Relaxed surfaces of CuLa2Pd6 (Fm-3m)

Miller indices refer to the conventional cell with roughly a = 8.7 Å. A slab's termination, or an adsorbate's site, needn't be the most stable one. Unless it was free, the lattice is the bulk crystal's, which may come from another functional.

A (111) slab with O added as an adsorbate (4 Cu, 8 La, 1 O and 24 Pd atoms), relaxed in RPBE with the first 27 atoms held:
37
Lattice="6.3094 0 0 0 10.9282 0 0 0 25.9432" pbc="T T F"
Cu 0 10.823 6.603
Pd 1.708 1.037 8.031
Pd 4.602 1.037 8.031
La 0 3.667 7.99
Pd 3.155 3.73 8.044
Pd 1.669 6.305 8.041
Pd 4.64 6.305 8.041
Pd 0 8.754 7.997
La 3.155 9.089 8.01
Pd 3.155 0.193 10.297
Pd 1.744 2.636 10.297
Pd 4.565 2.636 10.297
Pd 0 5.657 10.297
Pd 1.411 8.1 10.297
Pd 4.899 8.1 10.297
La 0 0 10.434
La 3.155 5.464 10.434
Cu 0 3.643 11.722
Cu 3.155 9.107 11.722
La 3.155 1.821 13.009
La 0 7.285 13.009
Pd 0 1.629 13.146
Pd 1.744 4.65 13.146
Pd 4.565 4.65 13.146
Pd 3.155 7.093 13.146
Pd 1.411 10.114 13.146
Pd 4.899 10.114 13.146
Pd 1.506 0.785 15.411
Pd 4.803 0.785 15.411
Pd 3.155 3.69 15.369
Pd 1.709 6.503 15.407
Pd 4.6 6.503 15.407
Pd 0 9.126 15.366
La 3.155 9.128 15.509
La 0 3.671 15.717
O 0 5.642 16.46
Cu 3.155 1.794 17.024

A (111) slab with O added as an adsorbate (4 Cu, 8 La, 1 O and 24 Pd atoms), relaxed in RPBE with the first 27 atoms held:
37
Lattice="6.3094 0 0 0 10.9282 0 0 0 25.9432" pbc="T T F"
Cu 0 10.823 6.603
Pd 1.708 1.037 8.031
Pd 4.602 1.037 8.031
La 0 3.667 7.99
Pd 3.155 3.73 8.044
Pd 1.669 6.305 8.041
Pd 4.64 6.305 8.041
Pd 0 8.754 7.997
La 3.155 9.089 8.01
Pd 3.155 0.193 10.297
Pd 1.744 2.636 10.297
Pd 4.565 2.636 10.297
Pd 0 5.657 10.297
Pd 1.411 8.1 10.297
Pd 4.899 8.1 10.297
La 0 0 10.434
La 3.155 5.464 10.434
Cu 0 3.643 11.722
Cu 3.155 9.107 11.722
La 3.155 1.821 13.009
La 0 7.285 13.009
Pd 0 1.629 13.146
Pd 1.744 4.65 13.146
Pd 4.565 4.65 13.146
Pd 3.155 7.093 13.146
Pd 1.411 10.114 13.146
Pd 4.899 10.114 13.146
Pd 4.917 0.603 15.422
Pd 1.458 0.721 15.442
Pd 1.449 6.606 15.383
Pd 4.844 6.666 15.406
Pd 0.05 9.078 15.413
Pd 3.137 4.457 15.509
La 3.146 9.141 15.542
La 0.002 3.64 15.779
Cu 3.23 2.088 16.535
O 4.582 3.369 16.956

A (111) slab (4 Cu, 8 La and 24 Pd atoms), relaxed in RPBE with the first 27 atoms held:
36
Lattice="6.3094 0 0 0 10.9282 0 0 0 25.9432" pbc="T T F"
Cu 0 10.823 6.603
Pd 1.708 1.037 8.031
Pd 4.602 1.037 8.031
La 0 3.667 7.99
Pd 3.155 3.73 8.044
Pd 1.669 6.305 8.041
Pd 4.64 6.305 8.041
Pd 0 8.754 7.997
La 3.155 9.089 8.01
Pd 3.155 0.193 10.297
Pd 1.744 2.636 10.297
Pd 4.565 2.636 10.297
Pd 0 5.657 10.297
Pd 1.411 8.1 10.297
Pd 4.899 8.1 10.297
La 0 0 10.434
La 3.155 5.464 10.434
Cu 0 3.643 11.722
Cu 3.155 9.107 11.722
La 3.155 1.821 13.009
La 0 7.285 13.009
Pd 0 1.629 13.146
Pd 1.744 4.65 13.146
Pd 4.565 4.65 13.146
Pd 3.155 7.093 13.146
Pd 1.411 10.114 13.146
Pd 4.899 10.114 13.146
Pd 1.449 0.774 15.408
Pd 4.857 0.777 15.41
La 6.308 3.654 15.435
Pd 1.493 6.439 15.4
Pd 4.817 6.437 15.399
Pd 6.307 9.018 15.399
Pd 3.154 3.994 15.451
La 3.155 9.082 15.46
Cu 3.151 1.919 16.842

A (111) slab with CO added as an adsorbate (1 C, 4 Cu, 8 La, 1 O and 24 Pd atoms), relaxed in RPBE with the first 27 atoms held:
38
Lattice="6.3094 0 0 0 10.9282 0 0 0 25.9432" pbc="T T F"
Cu 0 10.823 6.603
Pd 1.708 1.037 8.031
Pd 4.602 1.037 8.031
La 0 3.667 7.99
Pd 3.155 3.73 8.044
Pd 1.669 6.305 8.041
Pd 4.64 6.305 8.041
Pd 0 8.754 7.997
La 3.155 9.089 8.01
Pd 3.155 0.193 10.297
Pd 1.744 2.636 10.297
Pd 4.565 2.636 10.297
Pd 0 5.657 10.297
Pd 1.411 8.1 10.297
Pd 4.899 8.1 10.297
La 0 0 10.434
La 3.155 5.464 10.434
Cu 0 3.643 11.722
Cu 3.155 9.107 11.722
La 3.155 1.821 13.009
La 0 7.285 13.009
Pd 0 1.629 13.146
Pd 1.744 4.65 13.146
Pd 4.565 4.65 13.146
Pd 3.155 7.093 13.146
Pd 1.411 10.114 13.146
Pd 4.899 10.114 13.146
Pd 1.424 0.743 15.438
Pd 4.877 0.746 15.438
La 6.308 3.549 15.424
La 3.152 9.212 15.425
Pd 3.154 4.047 15.46
Pd 1.475 6.463 15.461
Pd 4.83 6.461 15.459
Pd 6.305 9.006 15.466
C 6.304 7.299 16.729
Cu 3.149 1.941 16.793
O 6.306 7.289 17.927
